Relaxed structures: I-4 ZnAl2Se4(100) on Fd-3m Si(110)

2 cells of ZnAl2Se4(100) on 6 of Si(110), with [001] along [001]; the film is strained by +3.9% and +0.1% in the plane and −1.8% along its normal. The learned potential PET-MAD placed the film on the substrate, for up to three pairs of terminations. DFT then relaxed up to 6 Å on each side of the interface, with the rest of the substrate held and the rest of the film rigid, and the same atoms of each slab alone.

The interface (28 Al, 12 H, 56 Se, 144 Si and 14 Zn atoms), relaxed in r2SCAN+rVV10:
254
Lattice="0 10.862 0 -11.5209 0 0 0 0 56" pbc="T T F"
H -11.513 2.223 6.66
H -7.673 2.223 6.66
H -3.832 2.223 6.66
H -9.589 4.58 6.66
H -5.749 4.58 6.66
H -1.909 4.58 6.66
H -11.513 7.654 6.66
H -7.673 7.654 6.66
H -3.832 7.654 6.66
H -9.589 10.011 6.66
H -5.749 10.011 6.66
H -1.909 10.011 6.66
Si -9.593 0.02 7.875
Si -5.753 0.02 7.875
Si -1.913 0.02 7.875
Si -11.513 1.355 7.877
Si -7.672 1.355 7.877
Si -3.832 1.355 7.877
Si -9.593 5.451 7.875
Si -5.753 5.451 7.875
Si -1.913 5.451 7.875
Si -11.513 6.786 7.877
Si -7.672 6.786 7.877
Si -3.832 6.786 7.877
Si -11.515 2.723 9.776
Si -7.675 2.723 9.776
Si -3.834 2.723 9.776
Si -9.594 4.077 9.774
Si -5.754 4.077 9.774
Si -1.914 4.077 9.774
Si -11.515 8.154 9.776
Si -7.675 8.154 9.776
Si -3.834 8.154 9.776
Si -9.594 9.508 9.774
Si -5.754 9.508 9.774
Si -1.914 9.508 9.774
Si -9.599 0.004 11.69
Si -5.758 0.004 11.69
Si -1.918 0.004 11.69
Si -11.517 1.359 11.688
Si -7.677 1.359 11.688
Si -3.836 1.359 11.688
Si -9.599 5.435 11.69
Si -5.758 5.435 11.69
Si -1.918 5.435 11.69
Si -11.517 6.79 11.688
Si -7.677 6.79 11.688
Si -3.836 6.79 11.688
Si -7.681 2.716 13.603
Si -3.84 2.716 13.603
Si 0 2.716 13.603
Si -9.601 4.073 13.603
Si -5.76 4.073 13.603
Si -1.92 4.073 13.603
Si -7.681 8.146 13.603
Si -3.84 8.146 13.603
Si 0 8.146 13.603
Si -9.601 9.504 13.603
Si -5.76 9.504 13.603
Si -1.92 9.504 13.603
Si -9.601 0 15.523
Si -5.76 0 15.523
Si -1.92 0 15.523
Si -7.681 1.358 15.523
Si -3.84 1.358 15.523
Si 0 1.358 15.523
Si -9.601 5.431 15.523
Si -5.76 5.431 15.523
Si -1.92 5.431 15.523
Si -7.681 6.789 15.523
Si -3.84 6.789 15.523
Si 0 6.789 15.523
Si -7.681 2.716 17.443
Si -3.84 2.716 17.443
Si 0 2.716 17.443
Si -9.601 4.073 17.443
Si -5.76 4.073 17.443
Si -1.92 4.073 17.443
Si -7.681 8.146 17.443
Si -3.84 8.146 17.443
Si 0 8.146 17.443
Si -9.601 9.504 17.443
Si -5.76 9.504 17.443
Si -1.92 9.504 17.443
Si -9.601 0 19.363
Si -5.76 0 19.363
Si -1.92 0 19.363
Si -7.681 1.358 19.363
Si -3.84 1.358 19.363
Si 0 1.358 19.363
Si -9.601 5.431 19.363
Si -5.76 5.431 19.363
Si -1.92 5.431 19.363
Si -7.681 6.789 19.363
Si -3.84 6.789 19.363
Si 0 6.789 19.363
Si -7.681 2.716 21.284
Si -3.84 2.716 21.284
Si 0 2.716 21.284
Si -9.601 4.073 21.284
Si -5.76 4.073 21.284
Si -1.92 4.073 21.284
Si -7.681 8.146 21.284
Si -3.84 8.146 21.284
Si 0 8.146 21.284
Si -9.601 9.504 21.284
Si -5.76 9.504 21.284
Si -1.92 9.504 21.284
Si -9.601 0 23.204
Si -5.76 0 23.204
Si -1.92 0 23.204
Si -7.681 1.358 23.204
Si -3.84 1.358 23.204
Si 0 1.358 23.204
Si -9.601 5.431 23.204
Si -5.76 5.431 23.204
Si -1.92 5.431 23.204
Si -7.681 6.789 23.204
Si -3.84 6.789 23.204
Si 0 6.789 23.204
Si -7.66 8.224 25.036
Si -3.815 2.672 25.138
Si -0.004 2.671 25.124
Si -9.599 4.04 25.093
Si -5.74 4.023 25.071
Si -1.912 4.075 25.123
Si -0.042 8.201 25.12
Si -9.603 9.491 25.094
Si -7.684 2.668 25.18
Si -3.839 8.141 25.201
Si -1.964 9.549 25.183
Si -5.743 9.553 25.178
Si -5.717 5.529 26.842
Si -9.615 5.528 26.882
Si -7.659 6.827 26.861
Si -0.001 1.172 26.959
Si -1.879 5.495 27.01
Si -11.489 6.891 27.049
Si -3.872 1.313 27.079
Si -9.558 10.734 27.093
Si -7.731 1.358 27.183
Si -3.81 6.872 27.241
Si -5.805 10.835 27.194
Si -1.946 10.728 27.265
Si -11.319 2.673 28.68
Si -1.84 3.882 28.695
Si -6.025 4.231 28.699
Si -3.985 2.947 28.775
Si -9.538 9.063 28.8
Si -9.751 4.385 28.857
Si -7.404 7.996 28.895
Si -7.893 2.9 28.998
Si -5.696 9.59 29.24
Si -11.456 7.864 29.274
Si -3.845 8.094 29.393
Si -1.812 9.408 29.367
Se -6.854 5.914 30.179
Se -10.593 1.252 30.373
Se -3.832 1.702 30.678
Se -1.709 5.05 30.653
Al -10.859 5.788 30.744
Zn -1.397 0.268 31.033
Zn -5.808 0.019 31.307
Al -8.711 2.666 31.311
Al -4.884 6.774 31.407
Al -2.77 3.365 32.063
Se -9.669 4.595 32.532
Se -7.061 1.63 32.706
Se -1.026 7.391 32.696
Se -6.759 7.681 32.786
Se -9.79 9.914 32.796
Se -3.996 9.937 32.912
Se -1.204 1.823 33.025
Se -4.311 4.943 32.963
Zn -8.277 6.014 34.071
Al -8.448 0.357 34.219
Zn -2.507 6.216 34.224
Al -11.228 8.663 34.164
Al -2.626 0.45 34.355
Al -5.457 8.782 34.401
Se -9.778 1.962 35.458
Se -4.071 1.989 35.484
Se -6.872 4.556 35.507
Se -1.139 4.577 35.517
Se -9.789 7.328 35.575
Se -1.182 9.917 35.652
Se -7.013 9.988 35.723
Se -4.015 7.461 35.762
Zn -11.245 0.576 36.917
Zn -5.485 0.576 36.917
Al -8.367 3.272 36.918
Al -2.606 3.272 36.918
Al -11.246 5.971 36.917
Al -5.486 5.971 36.917
Se -6.919 7.416 38.202
Se -1.158 7.416 38.202
Se -9.854 4.558 38.296
Se -4.093 4.558 38.296
Se -9.759 9.99 38.262
Se -3.999 9.99 38.262
Se -6.931 1.985 38.352
Se -1.171 1.985 38.352
Al -8.366 0.54 39.637
Al -2.605 0.54 39.637
Zn -8.365 6.007 39.637
Zn -2.605 6.007 39.637
Al -11.247 8.702 39.638
Al -5.487 8.702 39.638
Se -9.799 1.985 40.922
Se -4.038 1.985 40.922
Se -6.879 4.559 40.983
Se -1.119 4.559 40.983
Se -6.973 9.989 41.016
Se -1.213 9.989 41.016
Se -9.812 7.416 41.073
Se -4.051 7.416 41.073
Zn -11.245 0.576 42.357
Zn -5.485 0.576 42.357
Al -8.367 3.272 42.358
Al -2.606 3.272 42.358
Al -11.246 5.971 42.358
Al -5.486 5.971 42.358
Se -6.919 7.416 43.642
Se -1.158 7.416 43.642
Se -9.854 4.558 43.736
Se -4.093 4.558 43.736
Se -9.759 9.99 43.703
Se -3.999 9.99 43.703
Se -6.946 1.958 43.793
Se -1.185 1.958 43.793
Al -8.379 0.51 45.092
Al -2.619 0.51 45.092
Zn -8.362 6.046 45.053
Zn -2.602 6.046 45.053
Al -11.265 8.72 45.08
Al -5.505 8.72 45.08
Se -9.71 1.992 46.397
Se -3.95 1.992 46.397
Se -6.996 4.565 46.439
Se -1.235 4.565 46.439
Se -9.823 7.431 46.533
Se -4.062 7.431 46.533
Se -6.972 9.992 46.485
Se -1.211 9.992 46.485
Al -10.873 5.506 47.445
Al -5.112 5.506 47.445
Zn -5.846 1.059 47.541
Zn -0.085 1.059 47.541
Al -8.337 3.208 48.05
Al -2.576 3.208 48.05
Se -9.79 4.643 49.248
Se -4.029 4.643 49.248
Se -6.991 1.878 49.365
Se -1.231 1.878 49.365

The strained slab of I-4 ZnAl2Se4(100) alone (28 Al, 56 Se and 14 Zn atoms), relaxed in r2SCAN+rVV10:
98
Lattice="0 10.862 0 -11.5209 0 0 0 0 33.6" pbc="T T F"
Se -9.712 1.892 7.083
Se -3.952 1.89 7.083
Se -6.923 4.653 7.198
Se -1.164 4.652 7.198
Al -8.371 3.218 8.404
Al -2.611 3.217 8.405
Zn -10.856 1.067 8.904
Zn -5.096 1.066 8.904
Al -5.829 5.514 8.994
Al -0.07 5.513 8.994
Se -6.877 7.442 9.901
Se -1.118 7.444 9.902
Se -6.99 1.995 10.05
Se -1.23 1.995 10.05
Se -9.715 4.578 10.015
Se -3.954 4.578 10.016
Se -9.727 9.996 9.952
Se -3.966 9.995 9.952
Al -8.317 0.506 11.353
Al -2.556 0.506 11.353
Zn -8.357 6.083 11.388
Zn -2.596 6.083 11.389
Al -11.199 8.728 11.355
Al -5.438 8.727 11.354
Se -9.759 1.96 12.639
Se -3.997 1.96 12.639
Se -6.862 4.588 12.69
Se -1.101 4.587 12.69
Se -6.938 9.98 12.745
Se -1.178 9.98 12.746
Se -9.795 7.443 12.816
Se -4.035 7.443 12.816
Zn -11.222 0.58 14.069
Zn -5.462 0.58 14.069
Al -8.344 3.275 14.069
Al -2.583 3.275 14.069
Al -11.223 5.975 14.069
Al -5.462 5.975 14.069
Se -9.83 4.562 15.448
Se -4.07 4.562 15.448
Se -6.895 7.42 15.354
Se -1.135 7.42 15.354
Se -9.736 9.994 15.414
Se -3.976 9.994 15.414
Se -6.908 1.988 15.504
Se -1.147 1.988 15.504
Al -8.342 0.544 16.789
Al -2.582 0.544 16.789
Zn -8.342 6.011 16.789
Zn -2.581 6.011 16.789
Al -11.224 8.706 16.79
Al -5.463 8.706 16.79
Se -9.776 1.989 18.074
Se -4.015 1.989 18.074
Se -6.856 4.563 18.134
Se -1.095 4.563 18.134
Se -9.788 7.42 18.224
Se -4.028 7.42 18.224
Se -6.95 9.993 18.168
Se -1.19 9.993 18.168
Zn -11.222 0.58 19.509
Zn -5.462 0.58 19.509
Al -8.344 3.275 19.51
Al -2.583 3.275 19.51
Al -11.223 5.975 19.509
Al -5.462 5.975 19.509
Se -6.895 7.42 20.794
Se -1.135 7.42 20.794
Se -6.923 1.962 20.945
Se -1.162 1.962 20.945
Se -9.83 4.562 20.888
Se -4.07 4.562 20.888
Se -9.736 9.994 20.855
Se -3.976 9.994 20.855
Al -8.356 0.514 22.244
Al -2.596 0.514 22.244
Zn -8.339 6.05 22.205
Zn -2.579 6.05 22.205
Al -11.242 8.723 22.231
Al -5.482 8.723 22.231
Se -9.687 1.996 23.549
Se -3.926 1.996 23.549
Se -6.972 4.569 23.591
Se -1.212 4.569 23.591
Se -6.948 9.995 23.637
Se -1.188 9.995 23.637
Se -9.799 7.435 23.685
Se -4.039 7.435 23.685
Al -10.849 5.51 24.597
Al -5.089 5.51 24.597
Zn -5.822 1.063 24.692
Zn -0.062 1.063 24.692
Al -8.313 3.212 25.202
Al -2.553 3.212 25.202
Se -9.766 4.647 26.399
Se -4.006 4.647 26.399
Se -6.968 1.882 26.517
Se -1.207 1.882 26.517
